Relaxed crystal structures

Al8C3N4 (R-3m), relaxed in r2SCAN+rVV10:
{"group": "R-3m", "cell": {"a": 3.209, "c": 55.289}, "sites": [["Al", "6c", 0, 0, 0.0627], ["Al", "6c", 0, 0, 0.1501], ["Al", "6c", 0, 0, 0.2252], ["Al", "6c", 0, 0, 0.3158], ["C", "3a", 0, 0, 0], ["C", "6c", 0, 0, 0.1901], ["N", "6c", 0, 0, 0.0958], ["N", "6c", 0, 0, 0.2826]]}

Ta2AlC (P63/mmc), relaxed in r2SCAN+rVV10:
{"group": "P6_3/mmc", "cell": {"a": 3.068, "c": 13.91}, "sites": [["Ta", "4f", "1/3", "2/3", 0.0905], ["Al", "2d", "1/3", "2/3", 0.75], ["C", "2a", 0, 0, 0]]}

ZrAl3C3 (P63/mmc), relaxed in r2SCAN+rVV10:
{"group": "P6_3/mmc", "cell": {"a": 3.348, "c": 16.767}, "sites": [["Zr", "2a", 0, 0, 0], ["C", "4f", "2/3", "1/3", 0.0902], ["Al", "4f", "1/3", "2/3", 0.1307], ["C", "2c", "1/3", "2/3", 0.25], ["Al", "2d", "2/3", "1/3", 0.25]]}

Mg2AlC (P-3m1), relaxed in r2SCAN+rVV10:
{"group": "P-3m1", "cell": {"a": 3.339, "c": 13.429}, "sites": [["Al", "2d", "1/3", "2/3", 0.0654], ["C", "2d", "2/3", "1/3", 0.0995], ["Mg", "2c", 0, 0, 0.2163], ["Mg", "2d", "1/3", "2/3", 0.406]]}

Mg3In5Al4C4 (P-3m1), relaxed in r2SCAN+rVV10:
{"group": "P-3m1", "cell": {"a": 3.364, "c": 26.891}, "sites": [["Mg", "1a", 0, 0, 0], ["C", "2d", "1/3", "2/3", 0.058], ["Al", "2d", "2/3", "1/3", 0.0752], ["Al", "2d", "1/3", "2/3", 0.1399], ["C", "2d", "2/3", "1/3", 0.1569], ["Mg", "2c", 0, 0, 0.2148], ["In", "2d", "1/3", "2/3", 0.3031], ["In", "2d", "2/3", "1/3", 0.3979], ["In", "1b", 0, 0, 0.5]]}

Mg2AlC (R-3m), no spin, relaxed in r2SCAN+rVV10:
{"group": "R-3m", "cell": {"a": 3.338, "c": 80.103}, "sites": [["Mg", "3a", 0, 0, 0], ["C", "6c", 0, 0, 0.3528], ["Al", "6c", 0, 0, 0.308], ["Al", "6c", 0, 0, 0.3805], ["C", "6c", 0, 0, 0.2804], ["Mg", "6c", 0, 0, 0.0726], ["Mg", "6c", 0, 0, 0.4374], ["Mg", "6c", 0, 0, 0.1354], ["Mg", "3b", 0, 0, 0.5]]}

Mg2Al2PbC2 (P-3m1), no spin, relaxed in r2SCAN+rVV10:
{"group": "P-3m1", "cell": {"a": 3.419, "c": 20.599}, "sites": [["Mg", "1a", 0, 0, 0], ["C", "2d", "1/3", "2/3", 0.0757], ["Al", "2d", "2/3", "1/3", 0.0977], ["Al", "2d", "1/3", "2/3", 0.1811], ["C", "2d", "2/3", "1/3", 0.2033], ["Mg", "2c", 0, 0, 0.2778], ["Pb", "2d", "1/3", "2/3", 0.3892], ["Mg", "1b", 0, 0, 0.5]]}

Mg2Al2PbC2 (P-3m1), relaxed in r2SCAN+rVV10:
{"group": "P-3m1", "cell": {"a": 3.42, "c": 20.599}, "sites": [["Mg", "1a", 0, 0, 0], ["C", "2d", "1/3", "2/3", 0.0757], ["Al", "2d", "2/3", "1/3", 0.0977], ["Al", "2d", "1/3", "2/3", 0.1811], ["C", "2d", "2/3", "1/3", 0.2033], ["Mg", "2c", 0, 0, 0.2778], ["Pb", "2d", "1/3", "2/3", 0.3892], ["Mg", "1b", 0, 0, 0.5]]}

Mg5Al4Pb3C4 (R-3m), no spin, relaxed in r2SCAN+rVV10:
{"group": "R-3m", "cell": {"a": 3.407, "c": 78.418}, "sites": [["Mg", "3a", 0, 0, 0], ["C", "6c", 0, 0, 0.3135], ["Al", "6c", 0, 0, 0.359], ["Al", "6c", 0, 0, 0.2856], ["C", "6c", 0, 0, 0.3868], ["Mg", "6c", 0, 0, 0.0734], ["Pb", "6c", 0, 0, 0.2295], ["Mg", "6c", 0, 0, 0.135], ["Pb", "3b", 0, 0, 0.5]]}

Mg3Al6Pb2C5 (P-3m1), no spin, relaxed in r2SCAN+rVV10:
{"group": "P-3m1", "cell": {"a": 3.384, "c": 23.272}, "sites": [["C", "1a", 0, 0, 0], ["Al", "2d", "1/3", "2/3", 0.0414], ["C", "2d", "1/3", "2/3", 0.1251], ["Al", "2d", "2/3", "1/3", 0.1379], ["Al", "2d", "1/3", "2/3", 0.2143], ["C", "2d", "2/3", "1/3", 0.2363], ["Mg", "2c", 0, 0, 0.2989], ["Pb", "2d", "1/3", "2/3", 0.4005], ["Mg", "1b", 0, 0, 0.5]]}

Mg3Al6Pb2C5 (P-3m1), relaxed in r2SCAN+rVV10:
{"group": "P-3m1", "cell": {"a": 3.384, "c": 23.27}, "sites": [["C", "1a", 0, 0, 0], ["Al", "2d", "1/3", "2/3", 0.0414], ["C", "2d", "1/3", "2/3", 0.1251], ["Al", "2d", "2/3", "1/3", 0.1379], ["Al", "2d", "1/3", "2/3", 0.2143], ["C", "2d", "2/3", "1/3", 0.2364], ["Mg", "2c", 0, 0, 0.299], ["Pb", "2d", "1/3", "2/3", 0.4005], ["Mg", "1b", 0, 0, 0.5]]}
